Relaxed surfaces of CdTe (P3121)

Miller indices refer to the conventional cell with roughly a = 4.6 Å, c = 10.5 Å. A slab's termination, or an adsorbate's site, needn't be the most stable one. Unless it was free, the lattice is the bulk crystal's, which may come from another functional.

A (10-10) slab (12 Cd and 12 Te atoms), relaxed in r2SCAN+rVV10:
24
Lattice="4.4702 0 0 0 10.2844 0 0 0 29.9128" pbc="T T F"
Te 3.345 8.33 6.859
Cd 1.175 9.766 7.813
Te 4.422 1.77 8.818
Cd 3.583 7.285 9.362
Cd 1.356 3.318 10.646
Te 3.5 5.094 11.044
Te 1.267 8.627 11.003
Cd 3.58 0.281 11.07
Te 2.207 1.798 12.992
Cd 2.146 6.747 12.975
Te 3.474 8.55 14.807
Cd 3.518 3.431 14.873
Cd 1.283 10.282 15.039
Te 1.239 5.162 15.106
Te 4.442 1.631 16.921
Cd 4.381 6.966 16.938
Cd 1.344 3.147 18.843
Te 3.502 5.086 18.909
Te 1.265 8.619 18.869
Cd 3.591 0.111 19.267
Cd 1.348 6.428 20.551
Te 2.187 1.659 21.095
Cd 3.41 3.947 22.1
Te 1.11 5.383 23.054

A (0001) slab (12 Cd and 12 Te atoms), relaxed in r2SCAN+rVV10 with the first 14 atoms held:
24
Lattice="4.4702 0 0 0 7.7426 0 0 0 34.9488" pbc="T T F"
Te 3.366 1.912 12.332
Te 1.131 5.783 12.332
Cd 2.184 0 14.046
Cd 4.419 3.871 14.046
Te 1.131 1.959 15.76
Te 3.366 5.831 15.76
Cd 3.378 1.892 17.474
Cd 1.143 5.763 17.474
Te 2.208 0 19.188
Te 4.443 3.871 19.188
Cd 1.143 1.98 20.903
Cd 3.378 5.851 20.903
Te 3.366 1.912 22.617
Te 1.131 5.783 22.617
Cd 0.754 6.189 8.261
Te 2.797 0.137 8.695
Te 4.145 3.724 8.699
Cd 1.286 2.244 10.469
Cd 3.316 5.717 10.619
Cd 2.139 7.734 24.324
Cd 4.455 3.902 24.501
Te 2.924 5.621 26.25
Te 1.542 2.104 26.267
Cd 4.198 0.191 26.618

A (0001) slab (12 Cd and 12 Te atoms), relaxed in r2SCAN+rVV10:
24
Lattice="4.4702 0 0 0 7.7426 0 0 0 34.9488" pbc="T T F"
Te 1.676 7.516 6.848
Cd 3.791 6.58 8.416
Cd 1.144 1.39 8.975
Te 1.193 5.634 10.342
Te 3.389 2.056 10.489
Cd 2.247 7.659 12.062
Cd 0.15 4.001 12.35
Te 1.075 1.837 13.905
Te 3.219 5.822 14.007
Cd 3.273 1.992 15.663
Cd 0.956 5.966 15.774
Te 0.008 3.837 17.435
Te 2.243 0.034 17.514
Cd 3.191 5.648 19.175
Cd 1.038 1.88 19.286
Te 0.984 5.792 20.942
Te 3.31 2.034 21.044
Cd 2.386 7.613 22.599
Cd 0.012 3.955 22.887
Te 1.154 1.815 24.46
Te 3.428 5.98 24.607
Cd 3.379 2.482 25.974
Cd 1.556 5.034 26.533
Te 3.912 4.097 28.101
